Relaxed structures from a DFT study of interstitial H in amorphous In-Ga oxide (In:Ga = 2:1)

They can include metastable forms and reference structures, such as a clean host or a free molecule. Learned potentials proposed many of the starting structures, and made any amorphous part.

A periodic cell (Ga24HIn48O108, charge -1), relaxed in HSE06:
181
Lattice="13.2072 0 0 0 13.2072 0 0 0 13.2072" pbc="T T T"
O 10.994 8.466 0.027
O 4.378 12.009 0.024
O 12.899 0.772 0.116
Ga 12.645 7.656 0.1
In 5.491 5.676 0.244
O 4.886 7.696 0.217
Ga 1.495 0.354 0.297
O 0.734 8.968 0.311
O 9.749 11.382 0.313
O 9.755 5.213 0.442
O 12.875 3.796 0.49
In 1.602 5.099 0.502
O 3.777 4.207 0.627
O 6.669 9.836 0.875
In 11.221 12.849 0.935
O 9.889 1.225 1.091
Ga 11.377 4.699 1.098
In 7.856 11.523 1.167
In 7.131 2.902 1.407
O 2.27 6.905 1.385
Ga 3.529 11.288 1.41
O 1.782 12.006 1.444
O 12.118 6.403 1.478
In 0.153 10.566 1.622
O 5.336 1.802 1.729
O 6.714 4.894 1.691
O 8.66 7.589 1.845
O 3.565 9.489 1.792
O 1.778 1.412 1.96
In 3.434 2.936 2.247
In 5.574 8.859 2.225
In 13.196 2.656 2.431
O 1.515 4.128 2.401
O 11.972 11.716 2.527
O 11.289 3.801 2.716
O 7.186 12.805 2.679
Ga 9.336 8.924 2.927
O 8.855 10.62 2.854
O 11.947 1.168 3.037
In 7.718 6.178 3.046
O 3.968 12.176 3.038
In 10.006 1.933 3.131
O 5.756 7.051 3.119
In 2.414 8.263 3.136
Ga 2.375 0.093 3.186
O 8.12 2.762 3.187
Ga 11.607 6.819 3.155
O 11.122 8.58 3.235
O 0.666 9.312 3.16
In 5.594 0.622 3.485
O 3.571 1.411 3.89
O 3.758 4.152 3.935
O 6.14 9.923 3.978
O 10.136 6.005 4.095
In 1.51 5.194 4.199
O 12.855 6.193 4.304
In 8.162 11.923 4.307
O 2.908 6.75 4.447
O 8.467 8.104 4.434
O 1.084 12.815 4.386
In 12.05 12.778 4.378
O 9.733 0.097 4.469
In 4.848 5.854 4.535
O 0.096 3.411 4.685
In 12.536 9.307 4.709
O 3.258 9.556 4.675
O 7.05 5.291 4.846
In 11.419 4.397 4.891
In 4.67 11.107 4.923
O 5.969 2.126 5.001
O 9.96 2.908 5.24
O 6.334 12.68 5.248
In 7.809 3.237 5.263
Ga 7.074 9.073 5.335
O 11.642 10.983 5.39
Ga 9.798 7.264 5.452
In 3.997 2.822 5.566
O 0.799 8.358 5.913
O 8.271 10.433 5.903
O 11.21 8.249 6.05
O 3.727 12.583 6.147
In 1.847 0.143 6.197
Ga 2.474 9.039 6.212
O 11.983 0.555 6.28
O 1.498 5.013 6.342
O 6.334 7.682 6.265
O 2.166 2.167 6.381
Ga 0.753 3.316 6.413
O 4.476 4.867 6.408
In 9.915 0.849 6.452
Ga 6.22 0.906 6.55
Ga 7.247 6.019 6.724
O 7.965 1.559 6.834
O 11.897 5.246 6.825
O 5.47 10.337 6.795
O 9.001 6.548 6.882
In 12.825 7.087 7.041
In 10.484 10.393 7.003
O 7.451 4.127 7.186
O 2.155 10.505 7.291
O 4.925 2.115 7.409
In 2.904 5.995 7.424
O 3.536 8.013 7.439
O 9.432 12.147 7.646
In 7.378 11.363 7.651
O 12.891 2.916 7.827
In 4.044 11.53 7.928
O 0.953 12.941 7.981
O 5.99 12.89 8.032
O 12.363 10.149 8.106
In 5.467 4.142 8.222
In 5.576 8.498 8.192
In 12.456 0.961 8.317
Ga 0.658 11.152 8.281
O 6.297 6.143 8.362
O 10.288 1.548 8.468
Ga 11.82 4.306 8.452
O 1.299 7.113 8.502
O 9.983 9.042 8.546
In 8.605 2.938 8.7
O 7.255 9.586 8.685
O 10.056 4.454 8.824
In 9.748 6.674 8.888
O 11.806 7.219 8.938
O 3.783 5.217 9.086
In 2.475 8.804 9.315
O 4.216 9.964 9.338
In 5.04 1.152 9.361
O 6.506 2.744 9.479
Ga 11.699 9.119 9.542
O 3.451 12.757 9.584
O 11.976 12.724 9.722
O 1.412 10.495 9.792
In 9.875 13.133 9.835
O 12.786 4.755 9.975
In 8.733 9.742 10.094
O 8.298 11.844 10.142
In 7.369 6.431 10.247
O 3.605 2.412 10.288
In 0.371 6.659 10.341
O 5.509 7.635 10.361
O 0.21 1.677 10.545
Ga 4.139 6.355 10.485
In 2.207 0.923 10.641
O 8.591 1.6 10.727
O 10.715 10.224 10.744
O 8.029 4.415 10.788
O 12.973 8.639 10.865
O 5.552 0.003 11.011
O 2.636 7.371 10.96
In 4.173 11.28 11.133
Ga 7.158 2.786 11.294
O 10.247 6.184 11.304
Ga 12.569 0.187 11.444
O 6.125 10.56 11.353
Ga 7.035 12.184 11.403
H 11.192 6.099 11.475
In 13.019 3.455 11.597
O 4.751 5.068 11.6
In 0.745 10.392 11.726
O 1.127 12.587 11.708
O 10.715 0.266 11.841
O 10.819 3.191 11.895
Ga 3.74 3.441 11.923
Ga 9.486 4.463 11.937
O 1.884 3.985 11.962
O 8.51 8.964 11.973
O 2.807 10.05 12.124
O 5.612 2.641 12.325
In 6.401 8.724 12.272
O 0.17 6.256 12.381
O 7.231 6.641 12.431
Ga 9.706 1.718 12.459
Ga 10.719 10.188 12.564
O 2.957 1.214 12.679
O 8.268 2.93 12.914
In 5.152 0.706 13.034
In 9.22 7.266 13.049
O 12.368 11.094 12.956
O 7.215 12.989 13.026
In 2.849 8.238 13.094
